Relaxed point defects in Be2Ge2As3P (C2)

Each is one defect in a periodic cell, named by the atoms that it adds and removes. Nearby atoms may have rearranged, and its site needn't be the most stable one. Unless it was free, the lattice is the bulk crystal's, which may come from another functional.

Sb in place of one Be atom (As18Be11Ge12P6Sb, charge +3), relaxed in r2SCAN:
48
Lattice="5.9919 8.0244 -0.0083 5.9919 -8.0244 -0.0083 4.7479 0 -9.5721" pbc="T T T"
As 10.755 1.443 -9.549
Be 14.935 -0.045 -9.011
Be 8.968 -2.668 -8.917
Be 8.965 2.666 -8.933
As 13.215 -1.367 -8.552
As 7.236 1.293 -8.567
As 13.234 3.968 -8.579
Ge 11.29 5.209 -7.889
Ge 11.397 -5.358 -7.832
Ge 11.34 -0.076 -7.759
P 9.484 -6.692 -7.412
P 9.584 -1.507 -7.202
P 9.557 3.815 -7.194
Ge 7.888 -0.008 -6.654
Ge 7.759 5.207 -6.708
Ge 7.692 -5.361 -6.596
As 6.155 -1.588 -5.946
As 5.871 3.971 -5.853
As 11.865 1.293 -5.844
Be 10.155 -2.654 -5.467
Be 10.143 2.673 -5.455
Sb 4.172 -0.022 -5.425
As 8.392 -3.897 -4.801
As 8.376 1.444 -4.792
As 8.108 6.599 -4.71
Be 6.663 2.734 -4.175
Be 6.603 -2.732 -4.053
Be 12.495 0.064 -4.104
As 10.826 -1.384 -3.753
As 10.85 3.95 -3.759
As 4.921 1.48 -3.473
Ge 8.948 -0.074 -2.992
Ge 8.849 -5.357 -2.928
Ge 8.986 5.196 -2.893
P 7.156 -6.855 -2.382
P 7.197 -1.509 -2.4
P 7.167 3.834 -2.384
Ge 5.395 -5.423 -1.818
Ge 5.399 5.279 -1.836
Ge 5.447 -0.141 -1.712
As 9.498 1.296 -1.087
As 3.501 -1.378 -1.035
As 3.52 3.995 -1.029
Be 7.774 -2.665 -0.671
Be 1.776 -0.003 -0.668
Be 7.768 2.647 -0.675
As 5.985 -3.882 -0.042
As 5.993 6.799 -0.042

Sb in place of one Be atom (As18Be11Ge12P6Sb, charge +1), loosely relaxed in r2SCAN:
48
Lattice="5.9919 8.0244 -0.0083 5.9919 -8.0244 -0.0083 4.7479 0 -9.5721" pbc="T T T"
As 10.76 1.411 -9.513
Be 14.905 -0.041 -9.037
Be 8.989 -2.689 -8.912
Be 8.972 2.657 -8.903
As 13.211 3.974 -8.563
As 13.238 -1.39 -8.486
As 7.229 1.287 -8.55
P 9.317 -6.315 -7.9
Ge 11.375 -5.319 -7.87
Ge 11.299 5.26 -7.859
Ge 11.346 -0.1 -7.717
P 9.584 -1.537 -7.176
P 9.573 3.831 -7.178
Ge 7.692 -5.338 -6.595
Ge 7.844 -0.064 -6.646
Ge 7.78 5.207 -6.601
As 6.097 -1.571 -5.876
As 11.888 1.265 -5.806
As 5.874 3.926 -5.849
Sb 4.073 0.068 -5.617
Be 10.162 2.66 -5.451
Be 10.163 -2.694 -5.442
As 8.392 -3.912 -4.753
As 8.365 1.445 -4.843
As 8.186 6.585 -4.623
Be 12.533 0.012 -4.084
Be 6.633 2.684 -4.15
Be 6.605 -2.738 -4.034
As 10.838 -1.395 -3.75
As 10.851 3.932 -3.733
As 4.929 1.39 -3.503
Ge 8.939 -0.061 -3.055
Ge 8.92 -5.402 -2.916
Ge 8.962 5.149 -2.86
P 7.178 -6.86 -2.37
P 7.212 -1.495 -2.406
P 7.146 3.77 -2.355
Ge 5.411 -5.423 -1.781
Ge 5.415 5.272 -1.815
Ge 5.441 -0.14 -1.715
As 9.468 1.273 -1.128
As 3.504 -1.4 -1.017
As 3.533 3.991 -1.012
Be 7.842 -2.613 -0.696
Be 1.781 -0.006 -0.658
Be 7.752 2.625 -0.646
As 6.069 -3.792 -0.083
As 5.973 6.829 -0.023

Sb in place of one Be atom (As18Be11Ge12P6Sb, charge -1), loosely relaxed in r2SCAN:
48
Lattice="5.9919 8.0244 -0.0083 5.9919 -8.0244 -0.0083 4.7479 0 -9.5721" pbc="T T T"
As 10.86 -3.879 -9.552
As 10.767 1.413 -9.507
Be 14.852 -0.047 -9.037
Be 9.033 -2.714 -8.907
Be 8.983 2.673 -8.893
As 7.268 1.275 -8.572
As 13.206 4 -8.559
As 13.227 -1.399 -8.48
P 9.107 -6.221 -8.106
Ge 11.296 5.279 -7.848
Ge 11.361 -5.518 -7.656
Ge 11.349 -0.103 -7.711
P 9.615 -1.568 -7.168
P 9.562 3.859 -7.163
Ge 7.865 -0.102 -6.677
Ge 7.64 -5.377 -6.591
Ge 7.829 5.316 -6.522
As 6.072 -1.532 -5.888
Sb 4.389 0.493 -5.91
As 11.85 1.245 -5.77
As 5.95 3.994 -5.807
Be 10.189 -2.706 -5.431
Be 10.14 2.667 -5.431
As 8.332 1.428 -4.863
As 8.391 -3.919 -4.758
As 8.442 6.752 -4.655
Be 12.62 -0.036 -4.101
Be 6.641 2.718 -4.108
Be 6.591 -2.734 -4.05
As 10.887 -1.412 -3.763
As 10.829 3.944 -3.706
As 4.938 1.422 -3.514
Ge 8.952 -0.079 -3.088
Ge 8.929 -5.397 -2.911
Ge 8.912 5.199 -2.888
P 7.191 -6.869 -2.376
P 7.206 -1.503 -2.401
P 7.173 3.756 -2.311
Ge 5.435 -5.411 -1.762
Ge 5.435 5.262 -1.808
Ge 5.424 -0.132 -1.729
As 9.476 1.264 -1.166
As 3.514 -1.427 -0.984
As 3.529 4.009 -1.006
Be 7.812 -2.634 -0.671
Be 1.795 -0.015 -0.658
Be 7.778 2.614 -0.624
As 5.954 6.849 -0.014

Sb in place of one Be atom (As18Be11Ge12P6Sb, charge -3), loosely relaxed in r2SCAN:
48
Lattice="5.9919 8.0244 -0.0083 5.9919 -8.0244 -0.0083 4.7479 0 -9.5721" pbc="T T T"
As 10.817 1.374 -9.403
Be 14.877 -0.067 -9.069
Be 8.975 -2.712 -8.924
Be 8.984 2.659 -8.938
As 13.199 3.967 -8.65
As 7.255 1.268 -8.558
As 13.24 -1.445 -8.504
Ge 11.292 -5.427 -7.9
Ge 11.315 5.265 -7.818
P 9.395 -6.721 -7.554
Ge 11.395 -0.133 -7.64
P 9.589 -1.575 -7.169
P 9.56 3.836 -7.221
Ge 7.71 -5.352 -6.686
Ge 7.771 -0.157 -6.65
Ge 7.666 5.147 -6.528
As 5.797 -1.357 -5.901
As 11.932 1.274 -5.757
As 5.59 3.62 -5.74
Be 10.177 2.674 -5.502
Be 10.075 -2.756 -5.439
Sb 4.232 1.042 -5.081
As 8.207 -3.788 -4.853
As 8.413 1.39 -4.884
As 8.424 6.797 -4.814
Be 6.469 -2.626 -4.18
Be 12.635 -0.051 -4.103
Be 6.753 2.634 -4.131
As 10.881 -1.444 -3.789
As 10.795 3.991 -3.767
Ge 8.926 -5.479 -3.17
Ge 8.962 -0.12 -3.066
Ge 8.948 5.36 -2.966
As 5.331 1.822 -2.667
P 7.173 -6.882 -2.397
P 7.237 -1.595 -2.445
P 7.248 3.857 -2.419
Ge 5.399 -5.437 -1.863
Ge 5.4 5.23 -1.827
Ge 5.572 -0.2 -1.61
As 9.458 -4.072 -1.088
As 9.468 1.255 -1.142
As 3.55 -1.379 -1.009
Be 7.814 -2.656 -0.684
Be 1.799 -0.001 -0.669
Be 7.752 2.614 -0.713
As 6.017 -3.855 -0.101
As 5.986 6.797 -0.049

Sb in place of one Be atom (As18Be11Ge12P6Sb, charge -2, atomic moments summing to 0.5 μB), loosely relaxed in r2SCAN:
48
Lattice="5.9919 8.0244 -0.0083 5.9919 -8.0244 -0.0083 4.7479 0 -9.5721" pbc="T T T"
As 10.867 -3.858 -9.571
As 10.773 1.42 -9.48
Be 14.87 -0.092 -9.067
Be 9.019 -2.717 -8.904
Be 8.98 2.676 -8.879
As 7.249 1.28 -8.565
As 13.219 -1.403 -8.479
As 13.218 3.969 -8.496
P 9.121 -6.214 -8.308
Ge 11.325 5.297 -7.808
Ge 11.325 -5.525 -7.679
Ge 11.345 -0.093 -7.691
P 9.594 -1.559 -7.164
P 9.57 3.875 -7.161
Ge 7.821 -0.11 -6.67
Ge 7.81 -5.469 -6.547
Ge 7.821 5.309 -6.519
Sb 4.162 0.618 -5.947
As 5.987 -1.461 -5.847
As 11.891 1.262 -5.777
As 5.937 3.986 -5.815
Be 10.191 -2.691 -5.426
Be 10.165 2.673 -5.444
As 8.343 1.437 -4.888
As 8.388 -3.864 -4.742
As 8.431 6.746 -4.657
Be 6.591 -2.702 -4.058
Be 12.619 -0.027 -4.097
Be 6.64 2.712 -4.111
As 10.892 -1.403 -3.763
As 10.849 3.953 -3.722
As 4.957 1.395 -3.531
Ge 8.945 -0.077 -3.121
Ge 8.962 -5.388 -2.933
Ge 8.933 5.203 -2.885
P 7.204 -6.86 -2.388
P 7.213 -1.503 -2.404
P 7.193 3.748 -2.318
Ge 5.438 -5.409 -1.776
Ge 5.449 5.258 -1.813
Ge 5.451 -0.102 -1.714
As 9.461 1.258 -1.195
As 3.534 -1.411 -0.983
As 3.547 3.999 -1.006
Be 7.833 -2.634 -0.688
Be 1.805 -0.004 -0.669
Be 7.785 2.625 -0.604
As 5.981 6.833 -0.016

Sb in place of one Be atom (As18Be11Ge12P6Sb, atomic moments summing to 0.5 μB), loosely relaxed in r2SCAN:
48
Lattice="5.9919 8.0244 -0.0083 5.9919 -8.0244 -0.0083 4.7479 0 -9.5721" pbc="T T T"
As 10.759 1.409 -9.498
Be 14.882 -0.052 -9.033
Be 9.001 -2.701 -8.908
Be 8.964 2.658 -8.889
As 13.213 3.968 -8.558
As 13.227 -1.395 -8.484
As 7.228 1.271 -8.544
P 9.213 -6.249 -8.03
Ge 11.298 5.252 -7.853
Ge 11.354 -5.384 -7.805
Ge 11.346 -0.102 -7.704
P 9.597 -1.556 -7.17
P 9.558 3.839 -7.169
Ge 7.673 -5.362 -6.577
Ge 7.838 -0.101 -6.648
Ge 7.798 5.258 -6.564
As 6.08 -1.586 -5.874
Sb 4.29 0.324 -5.78
As 11.863 1.259 -5.781
As 5.904 3.943 -5.827
Be 10.176 -2.705 -5.435
Be 10.14 2.662 -5.44
As 8.341 1.428 -4.85
As 8.398 -3.923 -4.738
As 8.342 6.701 -4.673
Be 12.583 -0.012 -4.096
Be 6.633 2.689 -4.122
Be 6.6 -2.754 -4.033
As 10.871 -1.41 -3.76
As 10.83 3.937 -3.719
As 4.935 1.396 -3.483
Ge 8.948 -0.078 -3.073
Ge 8.929 -5.409 -2.9
Ge 8.934 5.192 -2.886
P 7.18 -6.866 -2.369
P 7.208 -1.503 -2.404
P 7.163 3.77 -2.337
Ge 5.412 -5.422 -1.774
Ge 5.425 5.264 -1.811
Ge 5.437 -0.141 -1.705
As 9.467 1.258 -1.146
As 3.504 -1.413 -0.998
As 3.531 3.998 -1.002
Be 7.832 -2.62 -0.684
Be 1.78 -0.014 -0.653
Be 7.761 2.611 -0.637
As 6.081 -3.819 -0.051
As 5.963 6.831 -0.012

Sb in place of one Be atom (As18Be11Ge12P6Sb, charge +2, atomic moments summing to 0.5 μB), loosely relaxed in r2SCAN:
48
Lattice="5.9919 8.0244 -0.0083 5.9919 -8.0244 -0.0083 4.7479 0 -9.5721" pbc="T T T"
As 10.762 1.426 -9.516
Be 14.918 -0.032 -9.048
Be 8.967 -2.67 -8.919
Be 8.967 2.665 -8.926
As 7.227 1.297 -8.559
As 13.211 3.977 -8.582
As 13.229 -1.373 -8.522
Ge 11.365 -5.339 -7.865
Ge 11.293 5.241 -7.869
Ge 11.349 -0.089 -7.733
P 9.446 -6.608 -7.551
P 9.588 -1.517 -7.194
P 9.564 3.822 -7.191
Ge 7.866 -0.038 -6.654
Ge 7.767 5.208 -6.656
Ge 7.712 -5.347 -6.616
As 6.147 -1.59 -5.913
As 5.866 3.949 -5.867
As 11.892 1.293 -5.834
Be 10.154 -2.67 -5.458
Sb 4.134 0.001 -5.472
Be 10.155 2.669 -5.457
As 8.391 -3.911 -4.78
As 8.371 1.448 -4.82
As 8.11 6.575 -4.66
Be 6.655 2.723 -4.17
Be 12.508 0.045 -4.098
Be 6.608 -2.739 -4.044
As 10.825 -1.382 -3.754
As 10.844 3.95 -3.749
As 4.953 1.452 -3.461
Ge 8.934 -0.07 -3.025
Ge 8.899 -5.386 -2.926
Ge 8.961 5.179 -2.881
P 7.173 -6.858 -2.381
P 7.199 -1.499 -2.403
P 7.156 3.8 -2.37
Ge 5.407 -5.423 -1.812
Ge 5.402 5.273 -1.83
Ge 5.448 -0.129 -1.701
As 9.482 1.292 -1.118
As 3.502 -1.381 -1.035
As 3.513 4 -1.022
Be 7.797 -2.632 -0.68
Be 1.779 -0.001 -0.663
Be 7.757 2.632 -0.661
As 6.009 -3.835 -0.071
As 5.986 6.812 -0.038

Sb in place of one Be atom (As18Be11Ge12P6Sb, charge +3), relaxed in HSE06:
48
Lattice="5.9919 8.0244 -0.0083 5.9919 -8.0244 -0.0083 4.7479 0 -9.5721" pbc="T T T"
As 10.755 1.444 -9.55
Be 14.936 -0.045 -9.008
Be 8.968 -2.667 -8.918
Be 8.965 2.666 -8.935
As 13.214 -1.366 -8.555
As 7.237 1.293 -8.567
As 13.234 3.968 -8.58
Ge 11.288 5.21 -7.89
Ge 11.396 -5.356 -7.828
Ge 11.336 -0.076 -7.761
P 9.486 -6.697 -7.403
P 9.582 -1.51 -7.201
P 9.558 3.812 -7.194
Ge 7.888 -0.008 -6.653
Ge 7.761 5.209 -6.71
Ge 7.691 -5.361 -6.595
As 6.147 -1.582 -5.946
As 11.862 1.291 -5.844
As 5.872 3.974 -5.85
Be 10.155 -2.653 -5.464
Be 10.143 2.673 -5.452
Sb 4.168 -0.022 -5.426
As 8.389 -3.894 -4.801
As 8.377 1.444 -4.789
As 8.117 6.602 -4.715
Be 6.661 2.731 -4.176
Be 6.601 -2.729 -4.056
Be 12.499 0.062 -4.108
As 10.829 -1.381 -3.754
As 10.852 3.948 -3.758
As 4.917 1.475 -3.481
Ge 8.949 -0.073 -2.989
Ge 8.848 -5.357 -2.929
Ge 8.984 5.195 -2.893
P 7.158 -6.859 -2.383
P 7.198 -1.51 -2.401
P 7.165 3.83 -2.386
Ge 5.397 -5.425 -1.816
Ge 5.401 5.279 -1.837
Ge 5.448 -0.139 -1.715
As 9.498 1.296 -1.082
As 3.502 -1.377 -1.035
As 3.52 3.994 -1.029
Be 7.774 -2.667 -0.671
Be 1.777 -0.003 -0.666
Be 7.768 2.647 -0.675
As 5.984 -3.881 -0.041
As 5.993 6.801 -0.043

Sb in place of one Be atom (As18Be11Ge12P6Sb, charge +2, atomic moments summing to 0.5 μB), relaxed in HSE06:
48
Lattice="5.9919 8.0244 -0.0083 5.9919 -8.0244 -0.0083 4.7479 0 -9.5721" pbc="T T T"
As 10.759 1.422 -9.527
Be 14.919 -0.028 -9.042
Be 8.969 -2.668 -8.917
Be 8.969 2.663 -8.927
As 7.228 1.298 -8.566
As 13.213 3.981 -8.582
As 13.225 -1.37 -8.531
Ge 11.376 -5.329 -7.862
Ge 11.287 5.239 -7.87
Ge 11.344 -0.087 -7.735
P 9.447 -6.592 -7.558
P 9.582 -1.516 -7.19
P 9.563 3.819 -7.191
Ge 7.866 -0.027 -6.655
Ge 7.765 5.209 -6.67
Ge 7.699 -5.347 -6.62
As 6.148 -1.592 -5.913
As 5.869 3.957 -5.858
As 11.886 1.286 -5.831
Be 10.153 -2.668 -5.455
Sb 4.128 0.007 -5.475
Be 10.157 2.67 -5.455
As 8.392 -3.913 -4.786
As 8.378 1.447 -4.816
As 8.114 6.561 -4.663
Be 6.657 2.719 -4.168
Be 12.515 0.04 -4.099
Be 6.612 -2.741 -4.046
As 10.827 -1.379 -3.757
As 10.848 3.948 -3.749
As 4.95 1.459 -3.455
Ge 8.94 -0.065 -3.016
Ge 8.888 -5.382 -2.924
Ge 8.968 5.175 -2.873
P 7.168 -6.861 -2.378
P 7.208 -1.504 -2.402
P 7.155 3.8 -2.371
Ge 5.401 -5.426 -1.811
Ge 5.405 5.275 -1.836
Ge 5.449 -0.14 -1.711
As 9.479 1.294 -1.105
As 3.502 -1.381 -1.027
As 3.522 3.996 -1.022
Be 7.799 -2.643 -0.679
Be 1.776 -0.004 -0.662
Be 7.754 2.636 -0.658
As 6.006 -3.838 -0.072
As 5.982 6.809 -0.04

Sb in place of one Be atom (As18Be11Ge12P6Sb, charge +1), relaxed in HSE06:
48
Lattice="5.9919 8.0244 -0.0083 5.9919 -8.0244 -0.0083 4.7479 0 -9.5721" pbc="T T T"
As 10.758 1.407 -9.511
Be 14.902 -0.034 -9.042
Be 8.987 -2.685 -8.909
Be 8.971 2.655 -8.903
As 7.223 1.291 -8.555
As 13.209 3.981 -8.563
As 13.235 -1.387 -8.497
P 9.321 -6.316 -7.913
Ge 11.373 -5.311 -7.868
Ge 11.294 5.265 -7.858
Ge 11.346 -0.098 -7.714
P 9.58 -1.531 -7.173
P 9.572 3.832 -7.181
Ge 7.698 -5.342 -6.609
Ge 7.838 -0.057 -6.649
Ge 7.776 5.208 -6.615
As 6.102 -1.582 -5.868
As 11.892 1.268 -5.807
As 5.872 3.932 -5.841
Sb 4.081 0.074 -5.612
Be 10.165 2.662 -5.455
Be 10.161 -2.689 -5.44
As 8.398 -3.922 -4.758
As 8.37 1.446 -4.846
As 8.19 6.576 -4.627
Be 12.538 0.012 -4.087
Be 6.635 2.682 -4.149
Be 6.614 -2.75 -4.032
As 10.837 -1.389 -3.753
As 10.852 3.93 -3.734
As 4.936 1.389 -3.485
Ge 8.937 -0.056 -3.053
Ge 8.918 -5.404 -2.913
Ge 8.965 5.147 -2.854
P 7.175 -6.863 -2.369
P 7.219 -1.503 -2.404
P 7.146 3.771 -2.354
Ge 5.406 -5.425 -1.779
Ge 5.415 5.273 -1.822
Ge 5.449 -0.148 -1.709
As 9.462 1.277 -1.123
As 3.504 -1.398 -1.012
As 3.536 3.989 -1.012
Be 7.837 -2.626 -0.692
Be 1.778 -0.008 -0.657
Be 7.748 2.628 -0.64
As 6.059 -3.797 -0.083
As 5.967 6.827 -0.026

Sb in place of one Be atom (As18Be11Ge12P6Sb, atomic moments summing to 0.4 μB), relaxed in HSE06:
48
Lattice="5.9919 8.0244 -0.0083 5.9919 -8.0244 -0.0083 4.7479 0 -9.5721" pbc="T T T"
As 10.756 1.408 -9.501
Be 14.881 -0.047 -9.033
Be 8.998 -2.7 -8.906
Be 8.962 2.656 -8.889
As 13.209 3.974 -8.554
As 13.223 -1.395 -8.492
As 7.221 1.273 -8.548
P 9.224 -6.248 -8.037
Ge 11.293 5.256 -7.851
Ge 11.358 -5.373 -7.811
Ge 11.342 -0.101 -7.707
P 9.593 -1.553 -7.167
P 9.558 3.839 -7.171
Ge 7.834 -0.094 -6.651
Ge 7.677 -5.364 -6.585
Ge 7.792 5.253 -6.577
As 6.088 -1.592 -5.868
Sb 4.303 0.327 -5.761
As 11.868 1.258 -5.788
As 5.899 3.943 -5.823
Be 10.175 -2.701 -5.431
Be 10.143 2.661 -5.444
As 8.346 1.427 -4.853
As 8.401 -3.927 -4.743
As 8.343 6.699 -4.691
Be 12.589 -0.012 -4.101
Be 6.635 2.686 -4.121
Be 6.604 -2.761 -4.03
As 10.876 -1.406 -3.758
As 10.829 3.934 -3.722
As 4.945 1.401 -3.453
Ge 8.95 -0.076 -3.072
Ge 8.923 -5.407 -2.897
Ge 8.937 5.201 -2.894
P 7.176 -6.867 -2.37
P 7.214 -1.507 -2.4
P 7.171 3.774 -2.341
Ge 5.406 -5.423 -1.774
Ge 5.43 5.262 -1.813
Ge 5.437 -0.156 -1.693
As 9.461 1.26 -1.138
As 3.496 -1.416 -0.995
As 3.535 3.995 -1.001
Be 7.827 -2.632 -0.681
Be 1.774 -0.015 -0.653
Be 7.757 2.617 -0.633
As 6.073 -3.823 -0.052
As 5.957 6.828 -0.014

Sb in place of one Be atom (As18Be11Ge12P6Sb, charge -1), relaxed in HSE06:
48
Lattice="5.9919 8.0244 -0.0083 5.9919 -8.0244 -0.0083 4.7479 0 -9.5721" pbc="T T T"
As 10.855 -3.886 -9.545
As 10.761 1.408 -9.512
Be 14.851 -0.043 -9.039
Be 9.033 -2.709 -8.908
Be 8.982 2.674 -8.892
As 7.266 1.276 -8.576
As 13.207 4.004 -8.554
As 13.226 -1.401 -8.487
P 9.127 -6.218 -8.122
Ge 11.293 5.284 -7.843
Ge 11.37 -5.518 -7.654
Ge 11.347 -0.103 -7.714
P 9.613 -1.563 -7.165
P 9.56 3.862 -7.162
Ge 7.859 -0.097 -6.679
Ge 7.651 -5.384 -6.6
Ge 7.822 5.314 -6.527
As 6.073 -1.531 -5.88
Sb 4.399 0.504 -5.893
As 11.855 1.244 -5.774
As 5.944 3.993 -5.805
Be 10.187 -2.703 -5.427
Be 10.143 2.665 -5.435
As 8.335 1.429 -4.866
As 8.39 -3.925 -4.763
As 8.444 6.747 -4.665
Be 12.625 -0.04 -4.105
Be 6.645 2.72 -4.107
Be 6.591 -2.739 -4.047
As 10.886 -1.406 -3.761
As 10.823 3.944 -3.71
As 4.953 1.424 -3.489
Ge 8.951 -0.076 -3.088
Ge 8.928 -5.4 -2.912
Ge 8.908 5.205 -2.895
P 7.185 -6.867 -2.379
P 7.212 -1.508 -2.398
P 7.177 3.759 -2.309
Ge 5.429 -5.406 -1.76
Ge 5.438 5.262 -1.812
Ge 5.424 -0.15 -1.722
As 9.472 1.268 -1.161
As 3.504 -1.429 -0.986
As 3.532 4.005 -1.007
Be 7.806 -2.645 -0.667
Be 1.789 -0.013 -0.66
Be 7.772 2.617 -0.616
As 5.951 6.847 -0.015

Sb in place of one Be atom (As18Be11Ge12P6Sb, charge -2, atomic moments summing to 0.4 μB), relaxed in HSE06:
48
Lattice="5.9919 8.0244 -0.0083 5.9919 -8.0244 -0.0083 4.7479 0 -9.5721" pbc="T T T"
As 10.86 -3.866 -9.559
As 10.767 1.416 -9.486
Be 14.868 -0.08 -9.072
Be 9.02 -2.71 -8.905
Be 8.981 2.679 -8.879
As 7.253 1.278 -8.567
As 13.222 -1.403 -8.484
As 13.217 3.979 -8.504
P 9.13 -6.211 -8.309
Ge 11.324 5.299 -7.804
Ge 11.339 -5.527 -7.677
Ge 11.345 -0.092 -7.699
P 9.592 -1.549 -7.162
P 9.571 3.877 -7.16
Ge 7.811 -0.108 -6.669
Ge 7.798 -5.458 -6.562
Ge 7.819 5.308 -6.521
Sb 4.18 0.638 -5.928
As 5.978 -1.461 -5.839
As 11.899 1.256 -5.78
As 5.93 3.983 -5.815
Be 10.188 -2.687 -5.424
Be 10.172 2.673 -5.448
As 8.35 1.437 -4.89
As 8.387 -3.871 -4.749
As 8.437 6.746 -4.664
Be 6.592 -2.707 -4.063
Be 12.626 -0.031 -4.097
Be 6.644 2.71 -4.112
As 10.893 -1.401 -3.758
As 10.842 3.954 -3.724
As 4.97 1.393 -3.511
Ge 8.943 -0.08 -3.122
Ge 8.964 -5.393 -2.938
Ge 8.925 5.207 -2.889
P 7.2 -6.855 -2.385
P 7.22 -1.516 -2.401
P 7.192 3.749 -2.318
Ge 5.435 -5.402 -1.773
Ge 5.451 5.254 -1.814
Ge 5.458 -0.12 -1.707
As 9.459 1.259 -1.199
As 3.527 -1.411 -0.985
As 3.547 3.995 -1.009
Be 7.825 -2.646 -0.678
Be 1.799 -0.004 -0.668
Be 7.78 2.624 -0.602
As 5.975 6.83 -0.015

Sb in place of one Be atom (As18Be11Ge12P6Sb, charge -3), loosely relaxed in HSE06:
48
Lattice="5.9919 8.0244 -0.0083 5.9919 -8.0244 -0.0083 4.7479 0 -9.5721" pbc="T T T"
As 10.812 1.375 -9.4
Be 14.882 -0.068 -9.088
Be 8.98 -2.709 -8.92
Be 8.983 2.667 -8.926
As 7.254 1.268 -8.551
As 13.197 3.973 -8.643
As 13.255 -1.451 -8.511
Ge 11.293 -5.442 -7.89
Ge 11.317 5.273 -7.806
P 9.394 -6.73 -7.574
Ge 11.412 -0.132 -7.645
P 9.601 -1.567 -7.168
P 9.553 3.854 -7.21
Ge 7.722 -5.355 -6.689
Ge 7.773 -0.162 -6.648
Ge 7.627 5.133 -6.525
As 5.789 -1.335 -5.898
As 11.943 1.276 -5.761
As 5.557 3.588 -5.717
Be 10.181 2.673 -5.504
Be 10.07 -2.756 -5.432
Sb 4.212 1.071 -5.083
As 8.193 -3.781 -4.858
As 8.416 1.385 -4.888
As 8.43 6.794 -4.838
Be 6.464 -2.613 -4.19
Be 12.644 -0.056 -4.108
Be 6.758 2.629 -4.119
As 10.878 -1.438 -3.785
As 10.794 3.998 -3.772
Ge 8.918 -5.459 -3.188
Ge 8.957 -0.117 -3.063
Ge 8.945 5.366 -2.971
As 5.328 1.816 -2.668
P 7.176 -6.875 -2.401
P 7.244 -1.603 -2.442
P 7.25 3.858 -2.412
Ge 5.4 -5.433 -1.866
Ge 5.399 5.222 -1.83
Ge 5.582 -0.21 -1.598
As 9.465 -4.091 -1.097
As 9.47 1.262 -1.147
As 3.552 -1.382 -1.006
Be 7.825 -2.671 -0.684
Be 1.801 0.003 -0.67
Be 7.751 2.618 -0.702
As 6.022 -3.867 -0.089
As 5.995 6.788 -0.052
